Relaxed structures from a DFT study of the gas-phase protolysis MoCl5 + (CH3)3CNH2 → Mo((CH3)3CNH)Cl4 + HCl

They can include metastable forms and fragments. Learned potentials proposed many of the starting structures.

A free molecule (4 C, 4 Cl, 10 H, 1 Mo and 1 N atoms, doublet), relaxed in ωB97X-D3(BJ):
20
pbc="F F F"
Mo 1.804 1.117 -1.231
C 0.059 -0.123 1.74
H 1.131 -0.355 1.77
H -0.463 -0.803 2.431
H -0.087 0.909 2.093
C -0.512 -0.292 0.329
C -0.297 -1.707 -0.215
H -0.694 -1.79 -1.239
H 0.767 -1.974 -0.23
H -0.826 -2.43 0.423
C -2.011 0.04 0.333
H -2.188 1.063 0.703
H -2.439 -0.053 -0.677
H -2.547 -0.657 0.994
N 0.118 0.702 -0.59
H -0.573 1.337 -0.983
Cl 2.218 0.046 -3.169
Cl 0.788 2.824 -2.436
Cl 2.803 2.671 0.057
Cl 2.948 -0.524 -0.103

The reactants' complex (4 C, 5 Cl, 11 H, 1 Mo and 1 N atoms, doublet), relaxed in ωB97X-D3(BJ):
22
pbc="F F F"
Mo 1.592 1.121 1.658
Cl 0.213 2.867 1.222
Cl 3.231 2.194 2.738
Cl 2.418 -0.99 1.722
Cl 0.472 0.741 3.649
Cl 2.663 1.473 -0.349
C 0.536 -1.301 -1.144
H 0.649 -2.21 -0.533
H 1.503 -0.785 -1.182
H 0.266 -1.609 -2.166
C -0.561 -0.395 -0.585
C -1.895 -1.153 -0.538
H -2.695 -0.523 -0.116
H -2.199 -1.452 -1.552
H -1.812 -2.066 0.074
C -0.712 0.879 -1.416
H -1.492 1.535 -0.999
H -1.007 0.61 -2.442
H 0.228 1.443 -1.463
N -0.215 -0.021 0.83
H -0.192 -0.875 1.383
H -0.992 0.515 1.211
